Relaxed crystal structures

SrCa(O2)2 (C2/m), relaxed in r2SCAN:
{"group": "C2/m", "cell": {"a": 6.393, "b": 4.117, "c": 6.382, "beta": 95.47}, "sites": [["Sr", "2a", 0, 0, 0], ["Ca", "2d", 0, 0.5, 0.5], ["O", "4i", 0.1625, 0, 0.6488], ["O", "4i", 0.3372, 0, 0.8219]]}
